Relaxed structures from a DFT study of CH2C(CH)CH2 adsorbed on Ru(0001) precovered with 12.6 O per nm²

They can include metastable forms and reference structures, such as a clean host or a free molecule. Learned potentials proposed many of the starting structures, and made any amorphous part.

A slab (O20Ru100), relaxed in rev-vdW-DF2 with the first 50 atoms held:
120
Lattice="13.5531 0 0 -6.7765 11.7373 0 0 0 22.5" pbc="T T F"
Ru 0 1.565 6
Ru 2.711 1.565 6
Ru 5.421 1.565 6
Ru 8.132 1.565 6
Ru 10.842 1.565 6
Ru -1.355 3.912 6
Ru 1.355 3.912 6
Ru 4.066 3.912 6
Ru 6.777 3.912 6
Ru 9.487 3.912 6
Ru -2.711 6.26 6
Ru 0 6.26 6
Ru 2.711 6.26 6
Ru 5.421 6.26 6
Ru 8.132 6.26 6
Ru -4.066 8.607 6
Ru -1.355 8.607 6
Ru 1.355 8.607 6
Ru 4.066 8.607 6
Ru 6.776 8.607 6
Ru -5.421 10.955 6
Ru -2.711 10.955 6
Ru 0 10.955 6
Ru 2.711 10.955 6
Ru 5.421 10.955 6
Ru 1.355 0.782 8.138
Ru 4.066 0.782 8.138
Ru 6.777 0.782 8.138
Ru 9.487 0.782 8.138
Ru 12.198 0.782 8.138
Ru 0 3.13 8.138
Ru 2.711 3.13 8.138
Ru 5.421 3.13 8.138
Ru 8.132 3.13 8.138
Ru 10.843 3.13 8.138
Ru -1.355 5.477 8.138
Ru 1.355 5.477 8.138
Ru 4.066 5.477 8.138
Ru 6.777 5.477 8.138
Ru 9.487 5.477 8.138
Ru -2.711 7.825 8.138
Ru 0 7.825 8.138
Ru 2.711 7.825 8.138
Ru 5.421 7.825 8.138
Ru 8.132 7.825 8.138
Ru -4.066 10.172 8.138
Ru -1.355 10.172 8.138
Ru 1.355 10.172 8.138
Ru 4.066 10.172 8.138
Ru 6.777 10.172 8.138
Ru 5.436 1.558 10.248
Ru 9.474 3.928 10.241
Ru 5.427 10.928 10.242
Ru 0.01 1.564 10.28
Ru 2.718 1.581 10.261
Ru 8.128 1.575 10.256
Ru 10.843 1.561 10.285
Ru -1.349 3.91 10.28
Ru 1.381 3.923 10.261
Ru 4.067 3.908 10.273
Ru 6.785 3.906 10.318
Ru 5.414 6.25 10.251
Ru -2.726 6.259 10.271
Ru 0.021 6.257 10.276
Ru 2.71 6.254 10.272
Ru 8.141 6.26 10.274
Ru -4.065 8.598 10.267
Ru -1.355 8.6 10.274
Ru 1.357 8.61 10.272
Ru 4.066 8.619 10.321
Ru 6.79 8.616 10.281
Ru -5.434 10.941 10.255
Ru 2.72 10.945 10.255
Ru -2.71 10.954 10.32
Ru 0.007 10.958 10.273
Ru 1.381 0.765 12.388
Ru 4.075 0.755 12.434
Ru 9.483 0.778 12.408
Ru 12.198 0.889 12.436
Ru 5.449 3.137 12.441
Ru 8.14 3.122 12.421
Ru 10.941 3.07 12.431
Ru 6.786 5.445 12.435
Ru -1.353 5.476 12.403
Ru 2.747 7.842 12.44
Ru 5.395 7.842 12.428
Ru -4.039 10.178 12.437
Ru -1.389 10.188 12.429
Ru 4.067 10.186 12.435
Ru 6.755 0.803 12.472
Ru -0.089 3.074 12.451
Ru 2.683 3.111 12.492
Ru 1.329 5.447 12.498
Ru 9.497 5.436 12.472
Ru 4.094 5.488 12.467
Ru 0.011 7.826 12.517
Ru 8.128 7.822 12.528
Ru -2.719 7.854 12.499
Ru 1.387 10.157 12.491
Ru 6.749 10.2 12.473
O 9.548 3.826 13.642
O 2.693 1.504 13.67
O 5.401 1.577 13.686
O 8.155 1.597 13.669
O 1.256 3.837 13.687
O 4.114 3.914 13.67
O -2.684 6.208 13.666
O -0.042 6.202 13.697
O 8.116 6.173 13.694
O 2.744 6.289 13.67
O 5.449 6.273 13.667
O 1.436 8.597 13.707
O 6.692 8.628 13.685
O -4.049 8.67 13.723
O -1.374 8.671 13.698
O -5.404 10.993 13.656
O -0.047 10.956 13.66
O 2.766 10.979 13.692
O 5.39 11.05 13.653
O 12.188 2.339 13.835

A slab (O20Ru100), relaxed in rev-vdW-DF2 with the first 50 atoms held:
120
Lattice="13.5531 0 0 -6.7765 11.7373 0 0 0 22.5" pbc="T T F"
Ru 0 1.565 6
Ru 2.711 1.565 6
Ru 5.421 1.565 6
Ru 8.132 1.565 6
Ru 10.842 1.565 6
Ru -1.355 3.912 6
Ru 1.355 3.912 6
Ru 4.066 3.912 6
Ru 6.777 3.912 6
Ru 9.487 3.912 6
Ru -2.711 6.26 6
Ru 0 6.26 6
Ru 2.711 6.26 6
Ru 5.421 6.26 6
Ru 8.132 6.26 6
Ru -4.066 8.607 6
Ru -1.355 8.607 6
Ru 1.355 8.607 6
Ru 4.066 8.607 6
Ru 6.776 8.607 6
Ru -5.421 10.955 6
Ru -2.711 10.955 6
Ru 0 10.955 6
Ru 2.711 10.955 6
Ru 5.421 10.955 6
Ru 1.355 0.782 8.138
Ru 4.066 0.782 8.138
Ru 6.777 0.782 8.138
Ru 9.487 0.782 8.138
Ru 12.198 0.782 8.138
Ru 0 3.13 8.138
Ru 2.711 3.13 8.138
Ru 5.421 3.13 8.138
Ru 8.132 3.13 8.138
Ru 10.843 3.13 8.138
Ru -1.355 5.477 8.138
Ru 1.355 5.477 8.138
Ru 4.066 5.477 8.138
Ru 6.777 5.477 8.138
Ru 9.487 5.477 8.138
Ru -2.711 7.825 8.138
Ru 0 7.825 8.138
Ru 2.711 7.825 8.138
Ru 5.421 7.825 8.138
Ru 8.132 7.825 8.138
Ru -4.066 10.172 8.138
Ru -1.355 10.172 8.138
Ru 1.355 10.172 8.138
Ru 4.066 10.172 8.138
Ru 6.777 10.172 8.138
Ru -1.349 8.619 10.25
Ru 6.783 8.608 10.25
Ru -2.695 10.948 10.25
Ru 0.01 1.566 10.271
Ru 2.711 1.564 10.27
Ru 5.425 1.563 10.313
Ru 8.137 1.575 10.256
Ru 10.842 1.561 10.32
Ru -1.347 3.914 10.271
Ru 1.355 3.909 10.29
Ru 4.069 3.904 10.25
Ru 6.782 3.901 10.251
Ru 9.485 3.91 10.271
Ru -2.708 6.248 10.278
Ru 0.003 6.255 10.271
Ru 2.706 6.259 10.251
Ru 5.426 6.258 10.322
Ru 8.141 6.26 10.25
Ru -4.069 8.601 10.314
Ru 1.36 8.604 10.314
Ru 4.064 8.612 10.251
Ru -0.005 10.946 10.257
Ru 2.723 10.948 10.256
Ru 5.422 10.947 10.272
Ru -5.423 10.956 10.275
Ru 4.096 0.797 12.437
Ru 6.76 0.795 12.435
Ru 9.508 0.79 12.449
Ru 12.174 0.803 12.435
Ru 5.427 3.124 12.419
Ru 10.851 3.096 12.435
Ru 4.1 5.493 12.42
Ru 6.747 5.495 12.429
Ru -2.738 7.839 12.428
Ru 0.032 7.836 12.437
Ru 2.711 7.827 12.418
Ru 5.426 7.79 12.424
Ru 8.135 7.822 12.431
Ru -4.061 10.137 12.429
Ru 1.363 10.146 12.438
Ru 1.367 0.779 12.526
Ru -0.029 3.11 12.498
Ru 2.748 3.119 12.486
Ru 8.132 3.102 12.47
Ru -1.351 5.484 12.528
Ru 1.366 5.507 12.486
Ru 9.481 5.5 12.488
Ru -1.352 10.17 12.455
Ru 4.043 10.18 12.47
Ru 6.798 10.15 12.486
O -0.061 1.548 13.714
O 8.124 1.542 13.684
O 2.796 1.563 13.71
O -1.396 3.862 13.714
O 1.366 3.912 13.669
O 4.135 3.935 13.677
O 6.742 3.915 13.661
O 9.513 3.866 13.664
O -2.748 6.329 13.7
O 0.046 6.327 13.712
O 2.766 6.301 13.676
O 8.085 6.29 13.684
O 6.782 8.546 13.683
O -1.354 8.599 13.652
O 4.054 8.569 13.662
O -5.374 10.885 13.697
O -2.71 10.952 13.655
O 0.007 10.955 13.657
O 2.693 10.955 13.686
O 5.398 10.992 13.661

A slab (O20Ru100), relaxed in rev-vdW-DF2 with the first 50 atoms held:
120
Lattice="13.5531 0 0 -6.7765 11.7373 0 0 0 22.5" pbc="T T F"
Ru 0 1.565 6
Ru 2.711 1.565 6
Ru 5.421 1.565 6
Ru 8.132 1.565 6
Ru 10.842 1.565 6
Ru -1.355 3.912 6
Ru 1.355 3.912 6
Ru 4.066 3.912 6
Ru 6.777 3.912 6
Ru 9.487 3.912 6
Ru -2.711 6.26 6
Ru 0 6.26 6
Ru 2.711 6.26 6
Ru 5.421 6.26 6
Ru 8.132 6.26 6
Ru -4.066 8.607 6
Ru -1.355 8.607 6
Ru 1.355 8.607 6
Ru 4.066 8.607 6
Ru 6.776 8.607 6
Ru -5.421 10.955 6
Ru -2.711 10.955 6
Ru 0 10.955 6
Ru 2.711 10.955 6
Ru 5.421 10.955 6
Ru 1.355 0.782 8.138
Ru 4.066 0.782 8.138
Ru 6.777 0.782 8.138
Ru 9.487 0.782 8.138
Ru 12.198 0.782 8.138
Ru 0 3.13 8.138
Ru 2.711 3.13 8.138
Ru 5.421 3.13 8.138
Ru 8.132 3.13 8.138
Ru 10.843 3.13 8.138
Ru -1.355 5.477 8.138
Ru 1.355 5.477 8.138
Ru 4.066 5.477 8.138
Ru 6.777 5.477 8.138
Ru 9.487 5.477 8.138
Ru -2.711 7.825 8.138
Ru 0 7.825 8.138
Ru 2.711 7.825 8.138
Ru 5.421 7.825 8.138
Ru 8.132 7.825 8.138
Ru -4.066 10.172 8.138
Ru -1.355 10.172 8.138
Ru 1.355 10.172 8.138
Ru 4.066 10.172 8.138
Ru 6.777 10.172 8.138
Ru 2.716 1.575 10.241
Ru 1.374 3.931 10.24
Ru 0.021 6.252 10.25
Ru 0.01 1.562 10.283
Ru 5.431 1.562 10.254
Ru 8.129 1.578 10.277
Ru 10.841 1.566 10.28
Ru -1.352 3.912 10.277
Ru 4.063 3.906 10.32
Ru 6.783 3.908 10.268
Ru 9.471 3.92 10.263
Ru -2.722 6.255 10.273
Ru 2.697 6.251 10.253
Ru 5.428 6.257 10.277
Ru 8.138 6.259 10.288
Ru -4.062 8.598 10.268
Ru -1.356 8.605 10.256
Ru 1.362 8.602 10.318
Ru 4.071 8.617 10.28
Ru 6.78 8.614 10.289
Ru -5.432 10.945 10.255
Ru 2.727 10.943 10.252
Ru 5.422 10.926 10.266
Ru -2.706 10.955 10.316
Ru 0.006 10.96 10.257
Ru 1.381 0.768 12.386
Ru 4.068 0.777 12.412
Ru 9.478 0.775 12.414
Ru 12.204 0.893 12.431
Ru -0.084 3.075 12.432
Ru 2.702 3.129 12.411
Ru 5.382 3.141 12.443
Ru 10.945 3.072 12.435
Ru 4.062 5.44 12.436
Ru -1.345 5.487 12.409
Ru 0.037 7.833 12.429
Ru 2.68 7.834 12.438
Ru 1.354 10.138 12.437
Ru -4.028 10.191 12.435
Ru -1.363 10.178 12.415
Ru 6.747 0.772 12.494
Ru 8.161 3.112 12.491
Ru 9.524 5.449 12.486
Ru 1.349 5.465 12.467
Ru 6.759 5.455 12.492
Ru 5.412 7.825 12.51
Ru 8.136 7.837 12.525
Ru -2.712 7.851 12.487
Ru 4.042 10.202 12.483
Ru 6.777 10.213 12.497
O 2.707 1.571 13.647
O 1.307 3.844 13.64
O 8.176 1.544 13.68
O 5.347 1.569 13.689
O 9.605 3.841 13.667
O 6.733 3.88 13.689
O -2.662 6.225 13.678
O 2.718 6.245 13.666
O 5.38 6.203 13.695
O 8.145 6.228 13.692
O -0.002 6.262 13.665
O -1.308 8.646 13.665
O 3.996 8.62 13.686
O 6.764 8.636 13.713
O -4.026 8.681 13.712
O -0.028 10.897 13.676
O -5.375 11.014 13.676
O 2.682 10.973 13.677
O 5.408 11.087 13.661
O -1.344 2.349 13.833

A slab (O20Ru100), relaxed in rev-vdW-DF2 with the first 50 atoms held:
120
Lattice="13.5531 0 0 -6.7765 11.7373 0 0 0 22.5" pbc="T T F"
Ru 0 1.565 6
Ru 2.711 1.565 6
Ru 5.421 1.565 6
Ru 8.132 1.565 6
Ru 10.842 1.565 6
Ru -1.355 3.912 6
Ru 1.355 3.912 6
Ru 4.066 3.912 6
Ru 6.777 3.912 6
Ru 9.487 3.912 6
Ru -2.711 6.26 6
Ru 0 6.26 6
Ru 2.711 6.26 6
Ru 5.421 6.26 6
Ru 8.132 6.26 6
Ru -4.066 8.607 6
Ru -1.355 8.607 6
Ru 1.355 8.607 6
Ru 4.066 8.607 6
Ru 6.776 8.607 6
Ru -5.421 10.955 6
Ru -2.711 10.955 6
Ru 0 10.955 6
Ru 2.711 10.955 6
Ru 5.421 10.955 6
Ru 1.355 0.782 8.138
Ru 4.066 0.782 8.138
Ru 6.777 0.782 8.138
Ru 9.487 0.782 8.138
Ru 12.198 0.782 8.138
Ru 0 3.13 8.138
Ru 2.711 3.13 8.138
Ru 5.421 3.13 8.138
Ru 8.132 3.13 8.138
Ru 10.843 3.13 8.138
Ru -1.355 5.477 8.138
Ru 1.355 5.477 8.138
Ru 4.066 5.477 8.138
Ru 6.777 5.477 8.138
Ru 9.487 5.477 8.138
Ru -2.711 7.825 8.138
Ru 0 7.825 8.138
Ru 2.711 7.825 8.138
Ru 5.421 7.825 8.138
Ru 8.132 7.825 8.138
Ru -4.066 10.172 8.138
Ru -1.355 10.172 8.138
Ru 1.355 10.172 8.138
Ru 4.066 10.172 8.138
Ru 6.777 10.172 8.138
Ru 9.465 3.914 10.241
Ru -4.052 8.599 10.247
Ru 5.432 10.93 10.242
Ru 0.006 1.558 10.281
Ru 2.714 1.58 10.256
Ru 5.429 1.567 10.264
Ru 8.129 1.579 10.268
Ru 10.847 1.561 10.281
Ru -1.352 3.912 10.285
Ru 1.379 3.928 10.264
Ru 4.064 3.904 10.296
Ru 6.785 3.904 10.266
Ru -2.72 6.264 10.258
Ru 0.019 6.256 10.275
Ru 2.705 6.253 10.272
Ru 5.42 6.257 10.254
Ru 8.14 6.256 10.32
Ru -1.358 8.597 10.275
Ru 1.357 8.608 10.273
Ru 4.07 8.616 10.318
Ru 6.786 8.617 10.258
Ru -5.434 10.941 10.258
Ru 2.718 10.942 10.255
Ru -2.712 10.953 10.32
Ru 0.008 10.958 10.272
Ru 1.38 0.763 12.389
Ru 4.077 0.751 12.434
Ru 9.488 0.78 12.401
Ru 12.2 0.881 12.445
Ru -0.096 3.072 12.444
Ru 10.94 3.07 12.433
Ru -1.354 5.481 12.407
Ru 6.819 5.489 12.43
Ru 9.492 5.469 12.418
Ru 2.751 7.842 12.445
Ru 5.414 7.829 12.41
Ru 8.13 7.799 12.44
Ru -4.046 10.175 12.436
Ru -1.39 10.188 12.428
Ru 4.077 10.184 12.429
Ru 6.756 0.773 12.486
Ru 2.673 3.108 12.489
Ru 5.432 3.13 12.517
Ru 8.17 3.14 12.48
Ru 1.323 5.456 12.51
Ru 4.069 5.502 12.479
Ru -2.748 7.84 12.482
Ru 0.002 7.824 12.517
Ru 1.387 10.152 12.487
Ru 6.751 10.193 12.476
O 9.59 3.9 13.645
O 2.69 1.502 13.668
O 5.386 1.51 13.712
O 8.191 1.557 13.671
O 1.245 3.832 13.68
O 4.044 3.923 13.681
O 6.84 3.976 13.699
O -2.737 6.218 13.661
O -0.054 6.207 13.708
O 2.732 6.305 13.69
O 5.467 6.303 13.666
O -4.106 8.619 13.693
O 1.433 8.597 13.704
O 6.74 8.576 13.664
O -1.402 8.665 13.684
O -0.041 10.931 13.671
O -5.403 10.988 13.659
O 2.774 10.974 13.679
O 5.393 11.036 13.663
O 12.189 2.343 13.836

A slab (C4H5O20Ru100), relaxed in rev-vdW-DF2 with the first 50 atoms held:
129
Lattice="13.5531 0 0 -6.7765 11.7373 0 0 0 22.5" pbc="T T F"
Ru 0 1.565 6
Ru 2.711 1.565 6
Ru 5.421 1.565 6
Ru 8.132 1.565 6
Ru 10.842 1.565 6
Ru -1.355 3.912 6
Ru 1.355 3.912 6
Ru 4.066 3.912 6
Ru 6.777 3.912 6
Ru 9.487 3.912 6
Ru -2.711 6.26 6
Ru 0 6.26 6
Ru 2.711 6.26 6
Ru 5.421 6.26 6
Ru 8.132 6.26 6
Ru -4.066 8.607 6
Ru -1.355 8.607 6
Ru 1.355 8.607 6
Ru 4.066 8.607 6
Ru 6.776 8.607 6
Ru -5.421 10.955 6
Ru -2.711 10.955 6
Ru 0 10.955 6
Ru 2.711 10.955 6
Ru 5.421 10.955 6
Ru 1.355 0.782 8.138
Ru 4.066 0.782 8.138
Ru 6.777 0.782 8.138
Ru 9.487 0.782 8.138
Ru 12.198 0.782 8.138
Ru 0 3.13 8.138
Ru 2.711 3.13 8.138
Ru 5.421 3.13 8.138
Ru 8.132 3.13 8.138
Ru 10.843 3.13 8.138
Ru -1.355 5.477 8.138
Ru 1.355 5.477 8.138
Ru 4.066 5.477 8.138
Ru 6.777 5.477 8.138
Ru 9.487 5.477 8.138
Ru -2.711 7.825 8.138
Ru 0 7.825 8.138
Ru 2.711 7.825 8.138
Ru 5.421 7.825 8.138
Ru 8.132 7.825 8.138
Ru -4.066 10.172 8.138
Ru -1.355 10.172 8.138
Ru 1.355 10.172 8.138
Ru 4.066 10.172 8.138
Ru 6.777 10.172 8.138
Ru -2.689 6.274 10.249
Ru 5.429 6.262 10.24
Ru -0.018 1.572 10.258
Ru 2.717 1.562 10.271
Ru 5.445 1.575 10.253
Ru 8.133 1.559 10.279
Ru 10.851 1.56 10.277
Ru -1.345 3.912 10.288
Ru 1.341 3.908 10.264
Ru 4.088 3.905 10.262
Ru 6.778 3.906 10.26
Ru 9.486 3.9 10.26
Ru 8.142 6.245 10.27
Ru 0 6.256 10.274
Ru 2.712 6.259 10.287
Ru -4.042 8.59 10.269
Ru -1.369 8.579 10.262
Ru 1.363 8.606 10.284
Ru 4.069 8.615 10.269
Ru 6.782 8.631 10.294
Ru -5.438 10.947 10.273
Ru -2.694 10.948 10.27
Ru 0.014 10.973 10.266
Ru 2.715 10.956 10.275
Ru 5.426 10.961 10.256
Ru 1.458 0.74 12.411
Ru 3.985 0.734 12.422
Ru 2.723 3.124 12.402
Ru 6.805 5.506 12.398
Ru 9.478 5.508 12.385
Ru 5.473 7.809 12.395
Ru 8.1 7.768 12.382
Ru -1.351 10.161 12.389
Ru -4.037 10.271 12.449
Ru 6.739 0.774 12.481
Ru 9.497 0.784 12.506
Ru 12.243 0.767 12.476
Ru 0.042 3.095 12.485
Ru 5.394 3.107 12.48
Ru 10.849 3.124 12.491
Ru 8.127 3.162 12.471
Ru -1.366 5.497 12.508
Ru 1.349 5.469 12.511
Ru 4.08 5.464 12.492
Ru 0.007 7.818 12.499
Ru 2.731 7.821 12.494
Ru 6.852 10.095 12.534
Ru 1.368 10.178 12.497
Ru 4.095 10.155 12.47
Ru -2.8 7.907 12.574
O 0.121 1.486 13.661
O 5.315 1.5 13.669
O 8.109 1.584 13.678
O 10.876 1.558 13.698
O 1.406 3.844 13.687
O -1.334 3.896 13.682
O 4.038 3.852 13.69
O 6.785 3.982 13.662
O 9.464 3.992 13.663
O -2.787 6.277 13.702
O -0.01 6.261 13.721
O 2.729 6.254 13.697
O 5.509 6.298 13.672
O 1.372 8.612 13.699
O 4.172 8.582 13.667
O -1.348 8.663 13.691
O -0.065 10.948 13.674
O 2.74 10.947 13.701
O 5.468 10.935 13.658
O 2.709 0.029 13.813
C -3.815 8.996 14.044
C 8.395 8.591 14.476
C 7.39 9.641 14.604
C 8.085 7.238 14.659
H -3.125 9.38 14.814
H 8.883 6.523 14.852
H 7.094 6.969 15.026
H -5.787 10.603 14.972
H 6.467 9.328 15.104

A slab (C4H5O20Ru100), relaxed in rev-vdW-DF2 with the first 50 atoms held:
129
Lattice="13.5531 0 0 -6.7765 11.7373 0 0 0 22.5" pbc="T T F"
Ru 0 1.565 6
Ru 2.711 1.565 6
Ru 5.421 1.565 6
Ru 8.132 1.565 6
Ru 10.842 1.565 6
Ru -1.355 3.912 6
Ru 1.355 3.912 6
Ru 4.066 3.912 6
Ru 6.777 3.912 6
Ru 9.487 3.912 6
Ru -2.711 6.26 6
Ru 0 6.26 6
Ru 2.711 6.26 6
Ru 5.421 6.26 6
Ru 8.132 6.26 6
Ru -4.066 8.607 6
Ru -1.355 8.607 6
Ru 1.355 8.607 6
Ru 4.066 8.607 6
Ru 6.776 8.607 6
Ru -5.421 10.955 6
Ru -2.711 10.955 6
Ru 0 10.955 6
Ru 2.711 10.955 6
Ru 5.421 10.955 6
Ru 1.355 0.782 8.138
Ru 4.066 0.782 8.138
Ru 6.777 0.782 8.138
Ru 9.487 0.782 8.138
Ru 12.198 0.782 8.138
Ru 0 3.13 8.138
Ru 2.711 3.13 8.138
Ru 5.421 3.13 8.138
Ru 8.132 3.13 8.138
Ru 10.843 3.13 8.138
Ru -1.355 5.477 8.138
Ru 1.355 5.477 8.138
Ru 4.066 5.477 8.138
Ru 6.777 5.477 8.138
Ru 9.487 5.477 8.138
Ru -2.711 7.825 8.138
Ru 0 7.825 8.138
Ru 2.711 7.825 8.138
Ru 5.421 7.825 8.138
Ru 8.132 7.825 8.138
Ru -4.066 10.172 8.138
Ru -1.355 10.172 8.138
Ru 1.355 10.172 8.138
Ru 4.066 10.172 8.138
Ru 6.777 10.172 8.138
Ru 2.731 1.562 10.225
Ru 8.142 6.233 10.25
Ru -2.689 10.956 10.232
Ru 5.425 1.537 10.27
Ru -0.014 1.561 10.265
Ru 8.146 1.581 10.252
Ru 10.853 1.564 10.279
Ru -1.351 3.91 10.278
Ru 1.358 3.929 10.268
Ru 6.798 3.929 10.309
Ru 9.484 3.914 10.281
Ru 4.067 3.955 10.313
Ru -2.719 6.241 10.264
Ru 0.011 6.258 10.288
Ru 2.72 6.268 10.267
Ru 5.425 6.258 10.252
Ru -4.057 8.607 10.269
Ru -1.341 8.628 10.265
Ru 1.361 8.607 10.28
Ru 4.056 8.62 10.258
Ru 6.787 8.61 10.265
Ru -0.007 10.938 10.261
Ru -5.415 10.956 10.272
Ru 2.716 10.956 10.285
Ru 5.404 10.97 10.257
Ru 1.356 0.783 12.396
Ru 4.045 0.786 12.382
Ru 6.764 0.8 12.39
Ru 2.737 3.112 12.382
Ru 5.392 3.056 12.361
Ru -2.708 7.834 12.389
Ru 5.428 7.85 12.365
Ru 8.144 7.942 12.411
Ru -4.155 10.121 12.427
Ru 6.883 10.113 12.423
Ru 9.488 0.794 12.491
Ru 12.238 0.755 12.488
Ru 0.002 3.124 12.507
Ru 10.842 3.131 12.511
Ru -1.352 5.47 12.498
Ru 1.409 5.46 12.494
Ru 6.778 5.493 12.532
Ru 9.482 5.519 12.48
Ru -0.004 7.841 12.502
Ru 2.718 7.818 12.521
Ru -1.407 10.194 12.466
Ru 1.347 10.174 12.506
Ru 4.106 10.159 12.475
Ru 8.04 3.165 12.584
Ru 4.119 5.377 12.676
O 2.732 1.556 13.643
O -2.814 10.977 13.635
O 0.055 1.501 13.694
O 8.089 1.537 13.705
O 10.861 1.546 13.694
O -1.35 3.913 13.724
O 1.441 3.873 13.675
O 9.484 3.941 13.708
O -2.731 6.334 13.675
O 0.021 6.251 13.678
O 2.713 6.262 13.748
O 5.509 6.44 13.696
O 8.155 6.419 13.662
O -1.435 8.634 13.675
O 1.35 8.62 13.723
O 4.143 8.608 13.677
O 2.735 10.95 13.683
O 5.545 10.88 13.655
O -0.063 11.026 13.664
O -5.414 9.398 13.826
C 6.887 4.111 14.084
C 5.577 3.549 14.492
C 5.436 2.17 14.68
C 4.401 4.418 14.659
H 6.306 1.542 14.857
H 7.553 4.485 14.879
H 4.476 1.78 15.019
H 3.498 3.878 14.963
H 4.557 5.316 15.264

A slab (C4H5O20Ru100), relaxed in rev-vdW-DF2 with the first 50 atoms held:
129
Lattice="13.5531 0 0 -6.7765 11.7373 0 0 0 22.5" pbc="T T F"
Ru 0 1.565 6
Ru 2.711 1.565 6
Ru 5.421 1.565 6
Ru 8.132 1.565 6
Ru 10.842 1.565 6
Ru -1.355 3.912 6
Ru 1.355 3.912 6
Ru 4.066 3.912 6
Ru 6.777 3.912 6
Ru 9.487 3.912 6
Ru -2.711 6.26 6
Ru 0 6.26 6
Ru 2.711 6.26 6
Ru 5.421 6.26 6
Ru 8.132 6.26 6
Ru -4.066 8.607 6
Ru -1.355 8.607 6
Ru 1.355 8.607 6
Ru 4.066 8.607 6
Ru 6.776 8.607 6
Ru -5.421 10.955 6
Ru -2.711 10.955 6
Ru 0 10.955 6
Ru 2.711 10.955 6
Ru 5.421 10.955 6
Ru 1.355 0.782 8.138
Ru 4.066 0.782 8.138
Ru 6.777 0.782 8.138
Ru 9.487 0.782 8.138
Ru 12.198 0.782 8.138
Ru 0 3.13 8.138
Ru 2.711 3.13 8.138
Ru 5.421 3.13 8.138
Ru 8.132 3.13 8.138
Ru 10.843 3.13 8.138
Ru -1.355 5.477 8.138
Ru 1.355 5.477 8.138
Ru 4.066 5.477 8.138
Ru 6.777 5.477 8.138
Ru 9.487 5.477 8.138
Ru -2.711 7.825 8.138
Ru 0 7.825 8.138
Ru 2.711 7.825 8.138
Ru 5.421 7.825 8.138
Ru 8.132 7.825 8.138
Ru -4.066 10.172 8.138
Ru -1.355 10.172 8.138
Ru 1.355 10.172 8.138
Ru 4.066 10.172 8.138
Ru 6.777 10.172 8.138
Ru 8.127 1.576 10.246
Ru -1.352 3.909 10.242
Ru 4.072 8.586 10.215
Ru -5.417 10.948 10.241
Ru 0.011 1.563 10.275
Ru 2.726 1.576 10.258
Ru 5.429 1.561 10.277
Ru 10.834 1.563 10.28
Ru 1.366 3.909 10.261
Ru 4.073 3.912 10.278
Ru 6.79 3.912 10.284
Ru 9.483 3.906 10.267
Ru -2.71 6.26 10.287
Ru 0.004 6.261 10.279
Ru 2.71 6.252 10.274
Ru 5.429 6.255 10.267
Ru 8.128 6.257 10.266
Ru -4.064 8.613 10.271
Ru -1.356 8.604 10.286
Ru 1.365 8.591 10.257
Ru 6.788 8.639 10.321
Ru 5.434 10.93 10.27
Ru -2.7 10.96 10.279
Ru 0 10.976 10.262
Ru 2.717 10.969 10.289
Ru 1.34 0.82 12.372
Ru 12.216 0.822 12.371
Ru -0.008 3.08 12.395
Ru 10.871 3.099 12.393
Ru 5.453 7.861 12.398
Ru 8.087 7.855 12.441
Ru 1.366 10.175 12.383
Ru 4.052 10.2 12.379
Ru 9.619 0.705 12.503
Ru 4.077 0.787 12.505
Ru 6.837 0.772 12.49
Ru 2.697 3.116 12.488
Ru 5.437 3.127 12.497
Ru 8.193 3.087 12.485
Ru -1.348 5.475 12.496
Ru 1.35 5.466 12.499
Ru 4.071 5.481 12.494
Ru 6.782 5.506 12.488
Ru 9.483 5.473 12.502
Ru -2.731 7.829 12.508
Ru 0.006 7.826 12.51
Ru 2.706 7.836 12.46
Ru -4.073 10.167 12.458
Ru -1.344 10.179 12.501
Ru 6.682 10.179 12.577
O 4.098 8.638 13.623
O -5.438 11.021 13.617
O 8.258 1.505 13.698
O 2.643 1.551 13.688
O 5.464 1.558 13.701
O -1.342 3.815 13.658
O 1.3 3.839 13.68
O 9.562 3.843 13.68
O 4.068 3.905 13.7
O 6.82 3.913 13.677
O -2.717 6.25 13.703
O 0.007 6.25 13.713
O 2.717 6.272 13.69
O 5.448 6.342 13.683
O 8.103 6.326 13.697
O -4.155 8.621 13.693
O -1.358 8.614 13.706
O 1.402 8.681 13.682
O 0.087 10.947 13.683
O -2.724 10.951 13.692
C 3.663 11.326 14.071
C 5.069 11.529 14.481
C 12.355 1.103 14.603
C 5.929 10.359 14.687
H 11.66 1.909 14.841
H 2.974 10.887 14.807
H -0.179 1.233 14.976
H 5.41 9.442 14.967
H 6.825 10.548 15.283
